Relaxed crystal structures

CuZn (Pm-3m), relaxed in r2SCAN+rVV10:
{"group": "Pm-3m", "cell": {"a": 2.906}, "sites": [["Cu", "1a", 0, 0, 0], ["Zn", "1b", 0.5, 0.5, 0.5]]}

LiCu2Al (Fm-3m), relaxed in r2SCAN+rVV10:
{"group": "Fm-3m", "cell": {"a": 5.813}, "sites": [["Al", "4a", 0, 0, 0], ["Li", "4b", 0.5, 0.5, 0.5], ["Cu", "8c", 0.25, 0.25, 0.25]]}

Li2CuAl (F-43m), relaxed in r2SCAN+rVV10:
{"group": "F-43m", "cell": {"a": 5.997}, "sites": [["Al", "4a", 0, 0, 0], ["Li", "4b", 0.5, 0.5, 0.5], ["Cu", "4c", 0.25, 0.25, 0.25], ["Li", "4d", 0.75, 0.75, 0.75]]}

Li2CuB (P-3m1), relaxed in r2SCAN+rVV10:
{"group": "P-3m1", "cell": {"a": 2.872, "c": 13.98}, "sites": [["B", "2d", "1/3", "2/3", 0.0003], ["Li", "2c", 0, 0, 0.1104], ["Cu", "2d", "1/3", "2/3", 0.267], ["Li", "2d", "1/3", "2/3", 0.5924]]}

Li2CuB (P-3m1), relaxed in PBE:
{"group": "P-3m1", "cell": {"a": 2.891, "c": 14.113}, "sites": [["B", "2d", "1/3", "2/3", 0.0002], ["Li", "2c", 0, 0, 0.1095], ["Cu", "2d", "1/3", "2/3", 0.2679], ["Li", "2d", "1/3", "2/3", 0.5909]]}

LiCu2B (Cmcm), relaxed in r2SCAN+rVV10:
{"group": "Cmcm", "cell": {"a": 2.795, "b": 18.567, "c": 3.102}, "sites": [["B", "4c", 0, 0.018, 0.25], ["Li", "4c", 0, 0.4279, 0.25], ["Cu", "4c", 0, 0.1428, 0.25], ["Cu", "4c", 0, 0.2848, 0.25]]}

Li2CuAl (P4/nmm), relaxed in r2SCAN+rVV10:
{"group": "P4/nmm", "origin": 2, "cell": {"a": 4.199, "c": 6.513}, "sites": [["Cu", "2a", 0.75, 0.25, 0], ["Li", "2b", 0.75, 0.25, 0.5], ["Al", "2c", 0.25, 0.25, 0.2084], ["Li", "2c", 0.25, 0.25, 0.7743]]}

Li2CuAl (P42/mmc), relaxed in r2SCAN+rVV10:
{"group": "P4_2/mmc", "cell": {"a": 4.224, "c": 6.086}, "sites": [["Al", "2c", 0, 0.5, 0], ["Li", "2d", 0, 0.5, 0.5], ["Cu", "2e", 0, 0, 0.25], ["Li", "2f", 0.5, 0.5, 0.25]]}

Li3Cu2Si (P-3m1), relaxed in r2SCAN+rVV10:
{"group": "P-3m1", "cell": {"a": 4.04, "c": 5.359}, "sites": [["Si", "1a", 0, 0, 0], ["Cu", "2d", "1/3", "2/3", 0.1318], ["Li", "2d", "1/3", "2/3", 0.6823], ["Li", "1b", 0, 0, 0.5]]}

Li2CuAl (P63/mmc), relaxed in r2SCAN+rVV10:
{"group": "P6_3/mmc", "cell": {"a": 4.177, "c": 8.829}, "sites": [["Cu", "2b", 0, 0, 0.25], ["Al", "2c", "1/3", "2/3", 0.25], ["Li", "4f", "1/3", "2/3", 0.5882]]}

Li2CuAl (R-3m), relaxed in r2SCAN+rVV10:
{"group": "R-3m", "cell": {"a": 4.255, "c": 20.933}, "sites": [["Al", "6c", 0, 0, 0.067], ["Li", "6c", 0, 0, 0.1931], ["Li", "6c", 0, 0, 0.318], ["Cu", "6c", 0, 0, 0.4379]]}

Li2Cu3Si (R-3m), relaxed in r2SCAN+rVV10:
{"group": "R-3m", "cell": {"a": 4.893, "c": 11.344}, "sites": [["Si", "3a", 0, 0, 0], ["Cu", "9d", 0.5, 0, 0.5], ["Li", "6c", 0, 0, 0.3739]]}

Li2CuAl (P42/mmc), relaxed in r2SCAN+rVV10:
{"group": "P4_2/mmc", "cell": {"a": 4.609, "c": 5.179}, "sites": [["Cu", "2c", 0, 0.5, 0], ["Al", "2e", 0, 0, 0.25], ["Li", "4k", 0.2435, 0.5, 0.5]]}

Cu3Al (Fm-3m), relaxed in r2SCAN+rVV10:
{"group": "Fm-3m", "cell": {"a": 5.762}, "sites": [["Al", "4a", 0, 0, 0], ["Cu", "4b", 0.5, 0.5, 0.5], ["Cu", "8c", 0.25, 0.25, 0.25]]}
